Relaxed structures: Zn0.625Cd0.375S0.5625Se0.4375/In0.1875Al0.4375Ga0.375As0.6875P0.3125 on GaAs(110)

Each layer is strained to the substrate's lattice, and an alloy is one quasirandom cell.

Bulk In0.1875Al0.4375Ga0.375As0.6875P0.3125, strained in its (110) plane (7 Al, 11 As, 6 Ga, 3 In and 5 P atoms), relaxed in r2SCAN+rVV10:
32
Lattice="7.9917 0 0 0 11.302 0 0 0 8.0367" pbc="T T T"
Ga 0.057 0.078 0.97
Al 3.949 0.052 1.015
As 1.995 4.19 0.988
Al 3.991 5.614 0.977
Al 7.983 5.582 1.021
As 2.002 9.86 0.998
As 6 10.066 0.987
P 5.984 4.313 1.091
As 0.008 1.471 3.022
As 3.99 1.473 3.019
Ga 5.99 2.916 3.026
As 0.1 6.967 3.016
As 3.897 6.961 3.022
Al 1.996 8.469 3.015
In 6 8.478 3.018
Ga 2.001 2.875 3.058
P 5.993 4.317 4.948
Ga 3.955 0.044 5.007
P 1.996 4.198 5.033
Ga 0.037 5.557 5.003
As 2 9.861 5.029
As 6 10.059 5.04
Ga 0.049 0.069 5.058
Al 3.957 5.581 5.052
P 0.101 1.391 7.025
As 3.893 1.394 7.024
Al 1.953 2.83 6.982
In 6.034 2.863 7.032
As 0.083 6.937 7.027
P 3.906 6.929 7.026
Al 2.04 8.406 7.031
In 5.952 8.426 7.027

A superlattice of the two layers (14 Al, 22 As, 12 Cd, 12 Ga, 6 In, 10 P, 18 S, 14 Se and 20 Zn atoms), relaxed in r2SCAN:
128
Lattice="7.9917 0 0 0 11.302 0 0 0 32.1642" pbc="T T T"
Zn 3.926 11.204 0.944
Zn 0.066 0.008 0.957
Se 2.086 4.185 0.954
Zn 3.986 5.782 1.004
Cd 7.966 5.755 1.024
S 1.991 9.787 0.986
Se 5.878 4.189 1.18
Se 6.006 9.887 1.153
S 7.877 1.189 3.038
S 3.986 7.056 3.012
Zn 2.028 8.427 2.968
Se 4.084 1.151 3.054
Cd 1.951 2.629 3.068
Zn 6.017 2.631 3.076
S 0.007 7.243 3.052
Zn 5.959 8.393 3.106
S 1.989 9.837 4.824
S 5.894 4.137 4.869
S 2.093 4.296 4.949
Zn 4.029 5.585 4.872
Zn 7.956 11.066 4.912
Cd 7.944 5.625 4.984
S 5.996 9.725 5.027
Zn 4.024 10.993 4.982
Cd 2.029 2.746 6.932
Se 3.976 1.015 7.018
Se 0.016 1.068 7.003
Cd 5.962 2.714 6.968
Se 4.113 6.899 6.986
S 7.907 7.114 7.007
Zn 6.02 8.424 6.971
Cd 2.02 8.499 6.99
Se 2.077 4.262 9.053
Zn 4.034 5.69 9.145
Cd 7.935 5.751 9.107
Se 5.998 9.714 9.059
Zn 0.023 11.129 9.143
Zn 3.963 11.065 9.1
Se 5.905 4.117 9.18
S 1.986 9.821 9.175
Se 4.095 1.139 11.1
S 7.874 1.177 11.071
Cd 1.953 2.633 11.101
Zn 6.024 2.627 11.117
S 3.992 7.054 11.064
S 0.013 7.231 11.134
Zn 2.031 8.426 11.056
Zn 5.964 8.37 11.106
S 5.897 4.137 12.898
Zn 4.03 5.553 12.889
S 1.986 9.806 12.935
Zn 7.956 11.05 12.946
S 2.094 4.292 12.996
S 6.008 9.692 13.035
Zn 4.028 10.964 13.038
Cd 7.946 5.61 13.059
Se 4.004 1.171 14.984
Se 7.982 1.192 14.952
Se 4.111 6.905 15.01
Cd 2.007 2.87 15.088
Cd 1.977 8.503 15.132
Zn 6.03 8.487 15.065
Cd 5.987 2.928 15.154
S 7.873 6.998 15.206
As 5.985 10 16.944
Al 4.004 0.079 17.128
As 1.981 4.38 17.147
Al 4.034 5.672 17.136
Al 7.942 5.717 17.123
Ga 7.979 0.054 17.167
P 6.001 4.38 17.197
As 2.006 10.012 17.215
As 4.004 1.586 19.076
As 7.986 1.577 19.121
Ga 1.996 2.99 19.149
Ga 5.995 3.032 19.146
As 0.095 7.077 19.125
As 3.901 7.065 19.141
In 5.996 8.58 19.094
Al 1.998 8.566 19.161
Ga 3.949 0.157 21.081
P 1.998 4.282 21.148
P 5.993 4.419 21.07
Ga 0.043 5.65 21.101
As 5.996 10.173 21.113
Ga 0.053 0.172 21.166
Al 3.954 5.677 21.166
As 2.003 9.964 21.164
P 0.104 1.487 23.138
As 3.894 1.488 23.115
Al 1.956 2.927 23.099
In 6.033 2.955 23.147
As 0.088 7.049 23.11
P 3.908 7.034 23.135
In 5.953 8.537 23.11
Al 2.046 8.513 23.159
Al 3.957 0.147 25.146
Ga 0.058 0.169 25.119
As 1.998 4.301 25.127
Al 3.998 5.722 25.124
Al 7.985 5.69 25.133
As 6.002 10.15 25.137
P 5.99 4.421 25.23
As 2.009 9.957 25.167
As 3.999 1.589 27.132
As 0.104 7.056 27.13
As 0.008 1.573 27.168
Ga 2.002 2.976 27.187
Ga 5.996 3.033 27.167
As 3.907 7.053 27.182
Al 2.001 8.555 27.179
In 6.01 8.581 27.194
Ga 3.947 0.173 29.12
P 5.995 4.414 29.115
Ga 0.054 5.649 29.119
Ga 0.069 0.181 29.216
P 2.005 4.273 29.18
Al 3.949 5.682 29.224
As 2.017 9.978 29.173
As 5.996 10.198 29.207
As 0.114 7.116 31.041
In 6.023 2.811 31.087
Al 1.971 2.861 31.093
In 5.935 8.471 31.108
P 0.127 1.418 31.233
As 3.876 1.388 31.204
P 3.882 7.031 31.189
Al 2.059 8.536 31.173
